Relaxed structures: Fd-3m LaNi2(111) on P63mc BeO(10-10)

1 cell of LaNi2(111) on 2 of BeO(10-10), with [10-1] along [1-21-3]; the film is strained by +4.5% and −2.0% in the plane and −1.2% along its normal. The learned potential PET-MAD placed the film on the substrate, for up to three pairs of terminations. DFT then relaxed up to 6 Å on each side of the interface, with the rest of the substrate held and the rest of the film rigid, and the same atoms of each slab alone.

The interface (28 Be, 6 La, 12 Ni and 28 O atoms), relaxed in r2SCAN+rVV10:
74
Lattice="2.6887 4.3662 0 -2.6887 4.3662 0 0 0 43.2" pbc="T T F"
O -0.001 2.743 7.447
O -0.001 7.109 7.447
Be -0.002 4.226 7.67
Be -0.002 8.592 7.67
Be -1.345 2.197 8.081
Be 1.344 2.197 8.081
O -1.346 4.905 8.147
O 1.342 4.905 8.147
O -1.345 2.722 9.739
O 1.343 2.722 9.739
Be -1.344 4.351 9.771
Be 1.344 4.351 9.771
O 0 0.537 10.498
Be -0.001 2.193 10.491
O 0 4.903 10.498
Be 0 6.559 10.491
Be 0 0 12.053
O 0 2.716 12.053
Be 0 4.366 12.053
O 0 7.082 12.053
Be -1.344 2.183 12.829
Be 1.344 2.183 12.829
O -1.344 4.899 12.829
O 1.344 4.899 12.829
O -1.344 2.716 14.381
O 1.344 2.716 14.381
Be -1.344 4.366 14.381
Be 1.344 4.366 14.381
O 0 0.533 15.157
Be 0 2.183 15.157
O 0 4.899 15.157
Be 0 6.549 15.157
Be 0 0 16.709
O 0 2.716 16.709
Be 0 4.366 16.709
O 0 7.082 16.709
Be -1.344 2.183 17.486
Be 1.344 2.183 17.486
O -1.344 4.899 17.486
O 1.344 4.899 17.486
O -1.338 2.717 19.045
O 1.338 2.717 19.045
Be -1.352 4.369 19.038
Be 1.353 4.369 19.038
O 0 0.541 19.817
Be 0 2.17 19.83
O 0 4.894 19.781
Be 0 6.548 19.792
Be 0 4.372 21.317
O 0 7.096 21.329
Be 0 0.01 21.431
O 0 2.719 21.48
O -1.313 4.913 22.094
O 1.314 4.912 22.094
Be -1.28 6.486 22.11
Be 1.279 6.487 22.114
La 0.002 4.426 24.184
Ni 0.007 7.078 24.444
Ni -1.222 2.124 26.181
Ni 1.233 2.126 26.181
Ni 0.005 8.703 26.204
La 0.007 4.34 27.592
Ni 0.007 1.451 28.255
La 0.007 7.317 28.679
Ni 0.014 2.941 30.279
Ni -1.341 5.123 30.275
Ni 1.352 5.12 30.278
La 0.021 7.314 31.835
Ni 0.011 4.436 32.31
La 0.016 1.576 32.834
Ni -1.286 3.639 34.394
Ni 1.272 3.636 34.389
Ni -0.009 5.841 34.388
La -0.132 0.798 35.916

The strained slab of Fd-3m LaNi2(111) alone (6 La and 12 Ni atoms), relaxed in r2SCAN+rVV10:
18
Lattice="2.6887 4.3662 0 -2.6887 4.3662 0 0 0 25.6" pbc="T T F"
La -0.008 4.437 6.912
Ni -0.001 7.087 7.118
Ni -1.221 2.138 8.821
Ni 1.222 2.14 8.822
Ni 0 8.722 8.824
La 0.002 4.342 10.281
Ni 0.002 1.447 10.895
La 0.003 7.316 11.325
Ni 0.01 2.934 12.926
Ni -1.346 5.116 12.922
Ni 1.348 5.113 12.925
La 0.017 7.307 14.482
Ni 0.007 4.429 14.957
La 0.012 1.569 15.481
Ni -1.29 3.632 17.041
Ni 1.268 3.629 17.037
Ni -0.013 5.834 17.035
La -0.137 0.79 18.563

The interface (28 Be, 6 La, 12 Ni and 28 O atoms), relaxed in r2SCAN+rVV10:
74
Lattice="2.6887 4.3662 0 -2.6887 4.3662 0 0 0 43.2" pbc="T T F"
O -0.001 2.743 7.478
O -0.001 7.109 7.478
Be -0.002 4.226 7.7
Be -0.002 8.592 7.7
Be -1.345 2.197 8.112
Be 1.344 2.197 8.112
O -1.346 4.905 8.178
O 1.342 4.905 8.178
O -1.345 2.722 9.77
O 1.343 2.722 9.77
Be -1.344 4.351 9.801
Be 1.344 4.351 9.801
O 0 0.537 10.528
Be -0.001 2.193 10.522
O 0 4.903 10.528
Be 0 6.559 10.522
Be 0 0 12.083
O 0 2.716 12.083
Be 0 4.366 12.083
O 0 7.082 12.083
Be -1.344 2.183 12.859
Be 1.344 2.183 12.859
O -1.344 4.899 12.859
O 1.344 4.899 12.859
O -1.344 2.716 14.412
O 1.344 2.716 14.412
Be -1.344 4.366 14.412
Be 1.344 4.366 14.412
O 0 0.533 15.188
Be 0 2.183 15.188
O 0 4.899 15.188
Be 0 6.549 15.188
Be 0 0 16.74
O 0 2.716 16.74
Be 0 4.366 16.74
O 0 7.082 16.74
Be -1.344 2.183 17.516
Be 1.344 2.183 17.516
O -1.344 4.899 17.516
O 1.344 4.899 17.516
O -1.346 2.718 19.077
O 1.347 2.717 19.077
Be -1.337 4.372 19.071
Be 1.337 4.371 19.07
O 0 0.538 19.81
Be 0 2.184 19.831
O 0 4.901 19.842
Be 0 6.531 19.834
Be 0 0.017 21.359
O 0 2.723 21.419
O 0 7.088 21.45
Be 0 4.371 21.486
O -1.373 4.921 22.113
O 1.372 4.921 22.112
Be -1.355 6.467 22.071
Be 1.354 6.467 22.074
La 0 0.133 24.321
Ni -1.266 2.564 25.717
Ni 1.225 2.567 25.718
Ni -0.019 4.774 25.861
La -0.03 0.464 27.4
Ni -0.03 3.316 27.84
La -0.029 6.209 28.298
Ni -0.023 1.857 29.907
Ni -1.374 4.045 29.906
Ni 1.31 4.041 29.903
La -0.025 6.246 31.478
Ni -0.03 0.377 31.906
La -0.026 3.28 32.506
Ni -1.497 5.418 33.973
Ni 1.433 5.415 33.974
Ni -0.03 7.649 33.982
Ni -0.029 6.008 35.679
La -0.048 3.372 35.779

The strained slab of Fd-3m LaNi2(111) alone (6 La and 12 Ni atoms), relaxed in r2SCAN+rVV10:
18
Lattice="2.6887 4.3662 0 -2.6887 4.3662 0 0 0 25.6" pbc="T T F"
La -1.904 4.738 6.983
Ni -1.278 2.693 8.541
Ni 1.385 2.74 8.572
Ni 0.112 4.887 8.567
La -0.046 0.523 10.113
Ni -0.045 3.392 10.633
La -0.056 6.258 11.137
Ni -0.031 1.884 12.698
Ni -1.382 4.072 12.696
Ni 1.302 4.069 12.693
La -0.033 6.273 14.268
Ni -0.038 0.405 14.696
La -0.034 3.308 15.296
Ni -1.504 5.446 16.764
Ni 1.425 5.443 16.765
Ni -0.038 7.677 16.772
Ni -0.037 6.035 18.47
La -0.056 3.4 18.569
